Relaxed structures from a DFT study of the Mo vacancy on bcc Mo(111)

They can include metastable forms and reference structures, such as a clean host or a free molecule. Learned potentials proposed many of the starting structures, and made any amorphous part.

A slab (Mo98), relaxed in r2SCAN with the first 45 atoms held:
98
Lattice="13.3676 0 0 6.6838 11.5767 0 0 0 24" pbc="T T F"
Mo 2.228 1.286 6.5
Mo 6.684 1.286 6.5
Mo 11.14 1.286 6.5
Mo 4.456 5.145 6.5
Mo 8.912 5.145 6.5
Mo 13.368 5.145 6.5
Mo 6.684 9.004 6.5
Mo 11.14 9.004 6.5
Mo 15.596 9.004 6.5
Mo 0 0 7.41
Mo 4.456 0 7.41
Mo 8.912 0 7.41
Mo 2.228 3.859 7.41
Mo 6.684 3.859 7.41
Mo 11.14 3.859 7.41
Mo 4.456 7.718 7.41
Mo 8.912 7.718 7.41
Mo 13.368 7.718 7.41
Mo 4.456 2.573 8.319
Mo 8.912 2.573 8.319
Mo 13.368 2.573 8.319
Mo 6.684 6.431 8.319
Mo 11.14 6.431 8.319
Mo 15.595 6.431 8.319
Mo 8.912 10.29 8.319
Mo 13.368 10.29 8.319
Mo 17.823 10.29 8.319
Mo 2.228 1.286 9.229
Mo 6.684 1.286 9.229
Mo 11.14 1.286 9.229
Mo 4.456 5.145 9.229
Mo 8.912 5.145 9.229
Mo 13.368 5.145 9.229
Mo 6.684 9.004 9.229
Mo 11.14 9.004 9.229
Mo 15.596 9.004 9.229
Mo 0 0 10.138
Mo 4.456 0 10.138
Mo 8.912 0 10.138
Mo 2.228 3.859 10.138
Mo 6.684 3.859 10.138
Mo 11.14 3.859 10.138
Mo 4.456 7.718 10.138
Mo 8.912 7.718 10.138
Mo 13.368 7.718 10.138
Mo 11.143 6.433 11.049
Mo 15.592 6.433 11.049
Mo 13.368 10.287 11.049
Mo 4.452 2.57 11.054
Mo 8.916 2.57 11.054
Mo 13.368 2.56 11.068
Mo 6.684 6.436 11.054
Mo 8.901 10.297 11.068
Mo 17.835 10.297 11.068
Mo 2.228 1.286 12.009
Mo 6.684 1.295 12.001
Mo 11.14 1.286 12.009
Mo 4.463 5.141 12
Mo 8.904 5.141 12
Mo 13.368 5.15 11.992
Mo 6.684 9.004 12.009
Mo 11.144 9.001 11.992
Mo 15.591 9.002 11.992
Mo 6.684 3.859 12.896
Mo 11.145 3.865 12.888
Mo 15.59 3.865 12.887
Mo 8.92 7.72 12.887
Mo 13.368 7.718 12.891
Mo 17.815 7.72 12.887
Mo 11.142 11.568 12.888
Mo 15.593 11.568 12.887
Mo 0 0 13.029
Mo 13.368 2.57 13.836
Mo 8.91 10.291 13.836
Mo 17.825 10.291 13.836
Mo 4.432 2.559 13.881
Mo 8.935 2.559 13.88
Mo 11.149 6.437 13.911
Mo 15.586 6.436 13.911
Mo 6.684 6.459 13.881
Mo 13.367 10.28 13.911
Mo 2.262 1.306 14.589
Mo 6.684 1.296 14.617
Mo 11.106 1.306 14.589
Mo 4.464 5.14 14.616
Mo 8.903 5.14 14.616
Mo 13.368 5.135 14.619
Mo 6.684 8.965 14.589
Mo 11.131 9.009 14.619
Mo 15.604 9.009 14.619
Mo 6.684 3.859 15.341
Mo 11.156 3.888 15.34
Mo 15.579 3.888 15.34
Mo 8.945 7.717 15.34
Mo 17.79 7.717 15.34
Mo 11.157 11.548 15.34
Mo 15.579 11.548 15.34
Mo 13.368 7.718 15.354

A slab (Mo98), relaxed in r2SCAN with the first 45 atoms held:
98
Lattice="13.3676 0 0 6.6838 11.5767 0 0 0 24" pbc="T T F"
Mo 2.228 1.286 6.5
Mo 6.684 1.286 6.5
Mo 11.14 1.286 6.5
Mo 4.456 5.145 6.5
Mo 8.912 5.145 6.5
Mo 13.368 5.145 6.5
Mo 6.684 9.004 6.5
Mo 11.14 9.004 6.5
Mo 15.596 9.004 6.5
Mo 0 0 7.41
Mo 4.456 0 7.41
Mo 8.912 0 7.41
Mo 2.228 3.859 7.41
Mo 6.684 3.859 7.41
Mo 11.14 3.859 7.41
Mo 4.456 7.718 7.41
Mo 8.912 7.718 7.41
Mo 13.368 7.718 7.41
Mo 4.456 2.573 8.319
Mo 8.912 2.573 8.319
Mo 13.368 2.573 8.319
Mo 6.684 6.431 8.319
Mo 11.14 6.431 8.319
Mo 15.595 6.431 8.319
Mo 8.912 10.29 8.319
Mo 13.368 10.29 8.319
Mo 17.823 10.29 8.319
Mo 2.228 1.286 9.229
Mo 6.684 1.286 9.229
Mo 11.14 1.286 9.229
Mo 4.456 5.145 9.229
Mo 8.912 5.145 9.229
Mo 13.368 5.145 9.229
Mo 6.684 9.004 9.229
Mo 11.14 9.004 9.229
Mo 15.596 9.004 9.229
Mo 0 0 10.138
Mo 4.456 0 10.138
Mo 8.912 0 10.138
Mo 2.228 3.859 10.138
Mo 6.684 3.859 10.138
Mo 11.14 3.859 10.138
Mo 4.456 7.718 10.138
Mo 8.912 7.718 10.138
Mo 13.368 7.718 10.138
Mo 4.446 2.567 11.051
Mo 8.912 2.571 11.06
Mo 13.377 2.567 11.051
Mo 6.682 6.432 11.06
Mo 11.141 6.432 11.06
Mo 15.596 6.434 11.053
Mo 8.912 10.302 11.051
Mo 13.37 10.289 11.053
Mo 17.822 10.289 11.053
Mo 2.228 1.286 11.995
Mo 6.685 1.293 12.005
Mo 11.139 1.293 12.005
Mo 4.462 5.143 12.005
Mo 8.912 5.145 12.014
Mo 13.362 5.143 12.005
Mo 6.689 9 12.005
Mo 11.135 9 12.005
Mo 15.596 9.004 11.996
Mo 0.013 0.007 12.836
Mo 4.443 0.007 12.836
Mo 2.228 3.844 12.836
Mo 6.676 3.854 12.893
Mo 11.148 3.854 12.893
Mo 8.912 7.727 12.892
Mo 13.372 7.721 12.9
Mo 17.819 7.721 12.9
Mo 15.596 11.571 12.9
Mo 8.912 2.572 13.919
Mo 6.683 6.432 13.919
Mo 11.14 6.432 13.918
Mo 15.595 6.402 13.914
Mo 13.342 10.305 13.914
Mo 17.849 10.305 13.914
Mo 4.416 2.55 13.955
Mo 13.407 2.55 13.955
Mo 8.912 10.336 13.955
Mo 6.671 1.273 14.627
Mo 11.152 1.273 14.627
Mo 4.438 5.141 14.627
Mo 8.912 5.145 14.618
Mo 13.385 5.141 14.627
Mo 6.679 9.022 14.627
Mo 11.144 9.022 14.627
Mo 15.595 9.004 14.611
Mo 0.164 0.095 15.22
Mo 4.291 0.095 15.22
Mo 2.228 3.669 15.22
Mo 6.638 3.832 15.331
Mo 11.186 3.832 15.331
Mo 13.384 7.727 15.348
Mo 17.807 7.727 15.348
Mo 8.912 7.771 15.331
Mo 15.596 11.558 15.348

A slab (Mo134), relaxed in r2SCAN with the first 81 atoms held:
134
Lattice="13.3676 0 0 6.6838 11.5767 0 0 0 28" pbc="T T F"
Mo 4.456 2.573 6.5
Mo 8.912 2.573 6.5
Mo 13.368 2.573 6.5
Mo 6.684 6.431 6.5
Mo 11.14 6.431 6.5
Mo 15.595 6.431 6.5
Mo 8.912 10.29 6.5
Mo 13.368 10.29 6.5
Mo 17.823 10.29 6.5
Mo 2.228 1.286 7.41
Mo 6.684 1.286 7.41
Mo 11.14 1.286 7.41
Mo 4.456 5.145 7.41
Mo 8.912 5.145 7.41
Mo 13.368 5.145 7.41
Mo 6.684 9.004 7.41
Mo 11.14 9.004 7.41
Mo 15.596 9.004 7.41
Mo 0 0 8.319
Mo 4.456 0 8.319
Mo 8.912 0 8.319
Mo 2.228 3.859 8.319
Mo 6.684 3.859 8.319
Mo 11.14 3.859 8.319
Mo 4.456 7.718 8.319
Mo 8.912 7.718 8.319
Mo 13.368 7.718 8.319
Mo 4.456 2.573 9.229
Mo 8.912 2.573 9.229
Mo 13.368 2.573 9.229
Mo 6.684 6.431 9.229
Mo 11.14 6.431 9.229
Mo 15.595 6.431 9.229
Mo 8.912 10.29 9.229
Mo 13.368 10.29 9.229
Mo 17.823 10.29 9.229
Mo 2.228 1.286 10.138
Mo 6.684 1.286 10.138
Mo 11.14 1.286 10.138
Mo 4.456 5.145 10.138
Mo 8.912 5.145 10.138
Mo 13.368 5.145 10.138
Mo 6.684 9.004 10.138
Mo 11.14 9.004 10.138
Mo 15.596 9.004 10.138
Mo 0 0 11.048
Mo 4.456 0 11.048
Mo 8.912 0 11.048
Mo 2.228 3.859 11.048
Mo 6.684 3.859 11.048
Mo 11.14 3.859 11.048
Mo 4.456 7.718 11.048
Mo 8.912 7.718 11.048
Mo 13.368 7.718 11.048
Mo 4.456 2.573 11.957
Mo 8.912 2.573 11.957
Mo 13.368 2.573 11.957
Mo 6.684 6.431 11.957
Mo 11.14 6.431 11.957
Mo 15.595 6.431 11.957
Mo 8.912 10.29 11.957
Mo 13.368 10.29 11.957
Mo 17.823 10.29 11.957
Mo 2.228 1.286 12.867
Mo 6.684 1.286 12.867
Mo 11.14 1.286 12.867
Mo 4.456 5.145 12.867
Mo 8.912 5.145 12.867
Mo 13.368 5.145 12.867
Mo 6.684 9.004 12.867
Mo 11.14 9.004 12.867
Mo 15.596 9.004 12.867
Mo 0 0 13.776
Mo 4.456 0 13.776
Mo 8.912 0 13.776
Mo 2.228 3.859 13.776
Mo 6.684 3.859 13.776
Mo 11.14 3.859 13.776
Mo 4.456 7.718 13.776
Mo 8.912 7.718 13.776
Mo 13.368 7.718 13.776
Mo 4.451 2.57 14.69
Mo 8.917 2.57 14.69
Mo 13.368 2.565 14.698
Mo 6.684 6.437 14.69
Mo 11.141 6.432 14.684
Mo 15.594 6.432 14.684
Mo 8.905 10.294 14.698
Mo 13.368 10.289 14.684
Mo 17.83 10.294 14.698
Mo 2.23 1.287 15.629
Mo 6.684 1.292 15.62
Mo 11.138 1.287 15.629
Mo 4.461 5.143 15.62
Mo 8.907 5.143 15.62
Mo 13.368 5.149 15.612
Mo 6.684 9.002 15.629
Mo 11.144 9.002 15.612
Mo 15.592 9.002 15.612
Mo 6.684 3.859 16.523
Mo 11.146 3.866 16.517
Mo 15.589 3.866 16.517
Mo 8.921 7.72 16.517
Mo 13.368 7.718 16.519
Mo 17.814 7.72 16.517
Mo 11.142 11.567 16.517
Mo 15.593 11.567 16.517
Mo 0 0 16.639
Mo 13.368 2.56 17.449
Mo 8.901 10.297 17.449
Mo 17.835 10.297 17.449
Mo 4.434 2.56 17.484
Mo 8.934 2.56 17.484
Mo 11.146 6.435 17.509
Mo 15.589 6.435 17.509
Mo 6.684 6.457 17.484
Mo 13.368 10.283 17.509
Mo 2.265 1.308 18.217
Mo 6.684 1.295 18.242
Mo 11.103 1.307 18.218
Mo 4.463 5.141 18.242
Mo 8.905 5.141 18.241
Mo 13.368 5.138 18.241
Mo 6.684 8.962 18.218
Mo 11.134 9.008 18.24
Mo 15.602 9.008 18.24
Mo 6.684 3.859 18.97
Mo 11.156 3.884 18.971
Mo 15.579 3.884 18.971
Mo 8.942 7.72 18.971
Mo 13.368 7.718 18.985
Mo 17.794 7.719 18.971
Mo 11.154 11.55 18.971
Mo 15.582 11.55 18.971

A slab (Mo134), relaxed in r2SCAN with the first 81 atoms held:
134
Lattice="13.3676 0 0 6.6838 11.5767 0 0 0 28" pbc="T T F"
Mo 4.456 2.573 6.5
Mo 8.912 2.573 6.5
Mo 13.368 2.573 6.5
Mo 6.684 6.431 6.5
Mo 11.14 6.431 6.5
Mo 15.595 6.431 6.5
Mo 8.912 10.29 6.5
Mo 13.368 10.29 6.5
Mo 17.823 10.29 6.5
Mo 2.228 1.286 7.41
Mo 6.684 1.286 7.41
Mo 11.14 1.286 7.41
Mo 4.456 5.145 7.41
Mo 8.912 5.145 7.41
Mo 13.368 5.145 7.41
Mo 6.684 9.004 7.41
Mo 11.14 9.004 7.41
Mo 15.596 9.004 7.41
Mo 0 0 8.319
Mo 4.456 0 8.319
Mo 8.912 0 8.319
Mo 2.228 3.859 8.319
Mo 6.684 3.859 8.319
Mo 11.14 3.859 8.319
Mo 4.456 7.718 8.319
Mo 8.912 7.718 8.319
Mo 13.368 7.718 8.319
Mo 4.456 2.573 9.229
Mo 8.912 2.573 9.229
Mo 13.368 2.573 9.229
Mo 6.684 6.431 9.229
Mo 11.14 6.431 9.229
Mo 15.595 6.431 9.229
Mo 8.912 10.29 9.229
Mo 13.368 10.29 9.229
Mo 17.823 10.29 9.229
Mo 2.228 1.286 10.138
Mo 6.684 1.286 10.138
Mo 11.14 1.286 10.138
Mo 4.456 5.145 10.138
Mo 8.912 5.145 10.138
Mo 13.368 5.145 10.138
Mo 6.684 9.004 10.138
Mo 11.14 9.004 10.138
Mo 15.596 9.004 10.138
Mo 0 0 11.048
Mo 4.456 0 11.048
Mo 8.912 0 11.048
Mo 2.228 3.859 11.048
Mo 6.684 3.859 11.048
Mo 11.14 3.859 11.048
Mo 4.456 7.718 11.048
Mo 8.912 7.718 11.048
Mo 13.368 7.718 11.048
Mo 4.456 2.573 11.957
Mo 8.912 2.573 11.957
Mo 13.368 2.573 11.957
Mo 6.684 6.431 11.957
Mo 11.14 6.431 11.957
Mo 15.595 6.431 11.957
Mo 8.912 10.29 11.957
Mo 13.368 10.29 11.957
Mo 17.823 10.29 11.957
Mo 2.228 1.286 12.867
Mo 6.684 1.286 12.867
Mo 11.14 1.286 12.867
Mo 4.456 5.145 12.867
Mo 8.912 5.145 12.867
Mo 13.368 5.145 12.867
Mo 6.684 9.004 12.867
Mo 11.14 9.004 12.867
Mo 15.596 9.004 12.867
Mo 0 0 13.776
Mo 4.456 0 13.776
Mo 8.912 0 13.776
Mo 2.228 3.859 13.776
Mo 6.684 3.859 13.776
Mo 11.14 3.859 13.776
Mo 4.456 7.718 13.776
Mo 8.912 7.718 13.776
Mo 13.368 7.718 13.776
Mo 4.447 2.567 14.686
Mo 8.912 2.57 14.693
Mo 13.377 2.567 14.686
Mo 6.682 6.433 14.693
Mo 11.142 6.433 14.693
Mo 15.595 6.434 14.685
Mo 8.912 10.301 14.686
Mo 13.37 10.289 14.685
Mo 17.821 10.289 14.685
Mo 2.228 1.286 15.616
Mo 6.685 1.294 15.627
Mo 11.139 1.294 15.627
Mo 4.463 5.143 15.627
Mo 8.912 5.145 15.636
Mo 13.361 5.142 15.627
Mo 6.69 8.999 15.627
Mo 11.134 8.999 15.627
Mo 15.595 9.004 15.619
Mo 0.008 0.004 16.46
Mo 4.448 0.005 16.461
Mo 2.228 3.85 16.46
Mo 6.675 3.854 16.519
Mo 11.148 3.854 16.519
Mo 8.912 7.727 16.519
Mo 13.372 7.721 16.527
Mo 17.819 7.721 16.527
Mo 15.596 11.571 16.527
Mo 8.912 2.573 17.525
Mo 6.684 6.431 17.525
Mo 11.139 6.431 17.525
Mo 15.595 6.403 17.52
Mo 13.342 10.305 17.52
Mo 17.849 10.305 17.52
Mo 4.414 2.548 17.575
Mo 13.409 2.549 17.575
Mo 8.912 10.339 17.575
Mo 8.912 5.145 18.241
Mo 15.596 9.004 18.238
Mo 6.673 1.272 18.252
Mo 11.15 1.272 18.252
Mo 4.438 5.144 18.252
Mo 13.385 5.144 18.252
Mo 6.676 9.021 18.252
Mo 11.147 9.021 18.252
Mo 0.18 0.105 18.841
Mo 4.275 0.104 18.841
Mo 2.227 3.651 18.841
Mo 6.636 3.832 18.957
Mo 11.187 3.831 18.957
Mo 13.384 7.728 18.977
Mo 17.807 7.728 18.977
Mo 8.911 7.773 18.957
Mo 15.595 11.558 18.977

A slab (Mo134), relaxed in r2SCAN with the first 81 atoms held:
134
Lattice="13.3676 0 0 6.6838 11.5767 0 0 0 28" pbc="T T F"
Mo 4.456 2.573 6.5
Mo 8.912 2.573 6.5
Mo 13.368 2.573 6.5
Mo 6.684 6.431 6.5
Mo 11.14 6.431 6.5
Mo 15.595 6.431 6.5
Mo 8.912 10.29 6.5
Mo 13.368 10.29 6.5
Mo 17.823 10.29 6.5
Mo 2.228 1.286 7.41
Mo 6.684 1.286 7.41
Mo 11.14 1.286 7.41
Mo 4.456 5.145 7.41
Mo 8.912 5.145 7.41
Mo 13.368 5.145 7.41
Mo 6.684 9.004 7.41
Mo 11.14 9.004 7.41
Mo 15.596 9.004 7.41
Mo 0 0 8.319
Mo 4.456 0 8.319
Mo 8.912 0 8.319
Mo 2.228 3.859 8.319
Mo 6.684 3.859 8.319
Mo 11.14 3.859 8.319
Mo 4.456 7.718 8.319
Mo 8.912 7.718 8.319
Mo 13.368 7.718 8.319
Mo 4.456 2.573 9.229
Mo 8.912 2.573 9.229
Mo 13.368 2.573 9.229
Mo 6.684 6.431 9.229
Mo 11.14 6.431 9.229
Mo 15.595 6.431 9.229
Mo 8.912 10.29 9.229
Mo 13.368 10.29 9.229
Mo 17.823 10.29 9.229
Mo 2.228 1.286 10.138
Mo 6.684 1.286 10.138
Mo 11.14 1.286 10.138
Mo 4.456 5.145 10.138
Mo 8.912 5.145 10.138
Mo 13.368 5.145 10.138
Mo 6.684 9.004 10.138
Mo 11.14 9.004 10.138
Mo 15.596 9.004 10.138
Mo 0 0 11.048
Mo 4.456 0 11.048
Mo 8.912 0 11.048
Mo 2.228 3.859 11.048
Mo 6.684 3.859 11.048
Mo 11.14 3.859 11.048
Mo 4.456 7.718 11.048
Mo 8.912 7.718 11.048
Mo 13.368 7.718 11.048
Mo 4.456 2.573 11.957
Mo 8.912 2.573 11.957
Mo 13.368 2.573 11.957
Mo 6.684 6.431 11.957
Mo 11.14 6.431 11.957
Mo 15.595 6.431 11.957
Mo 8.912 10.29 11.957
Mo 13.368 10.29 11.957
Mo 17.823 10.29 11.957
Mo 2.228 1.286 12.867
Mo 6.684 1.286 12.867
Mo 11.14 1.286 12.867
Mo 4.456 5.145 12.867
Mo 8.912 5.145 12.867
Mo 13.368 5.145 12.867
Mo 6.684 9.004 12.867
Mo 11.14 9.004 12.867
Mo 15.596 9.004 12.867
Mo 0 0 13.776
Mo 4.456 0 13.776
Mo 8.912 0 13.776
Mo 2.228 3.859 13.776
Mo 6.684 3.859 13.776
Mo 11.14 3.859 13.776
Mo 4.456 7.718 13.776
Mo 8.912 7.718 13.776
Mo 13.368 7.718 13.776
Mo 4.446 2.569 14.699
Mo 8.919 2.565 14.693
Mo 13.368 2.572 14.655
Mo 6.682 6.433 14.695
Mo 11.15 6.429 14.693
Mo 15.589 6.433 14.69
Mo 8.91 10.301 14.699
Mo 13.365 10.292 14.679
Mo 17.82 10.295 14.69
Mo 2.216 1.293 15.622
Mo 6.684 1.292 15.613
Mo 11.143 1.28 15.609
Mo 4.472 5.144 15.634
Mo 8.907 5.148 15.625
Mo 13.375 5.146 15.609
Mo 6.693 8.99 15.634
Mo 11.135 9.002 15.613
Mo 15.592 9.006 15.605
Mo 4.454 0.001 16.517
Mo 6.688 3.837 16.521
Mo 11.145 3.856 16.519
Mo 8.933 7.726 16.521
Mo 13.372 7.725 16.523
Mo 17.803 7.73 16.518
Mo 15.592 11.569 16.523
Mo 15.613 3.896 16.576
Mo 20.028 11.543 16.576
Mo 4.411 2.565 17.435
Mo 13.363 2.575 17.375
Mo 15.595 6.417 17.435
Mo 8.896 10.333 17.435
Mo 17.836 10.298 17.435
Mo 8.931 2.547 17.483
Mo 6.684 6.431 17.465
Mo 11.171 6.428 17.483
Mo 13.365 10.292 17.488
Mo 2.235 1.282 18.203
Mo 6.673 1.291 18.238
Mo 4.509 5.161 18.213
Mo 8.888 5.159 18.224
Mo 6.697 8.95 18.213
Mo 11.13 9.011 18.238
Mo 15.598 9.003 18.238
Mo 11.097 1.266 18.268
Mo 13.363 5.192 18.268
Mo 6.688 3.818 18.968
Mo 8.95 7.734 18.968
Mo 13.383 7.739 18.999
Mo 17.779 7.744 18.967
Mo 11.142 11.575 18.971
Mo 15.585 11.553 18.999
Mo 11.199 3.825 19.068
Mo 13.165 2.689 19.703
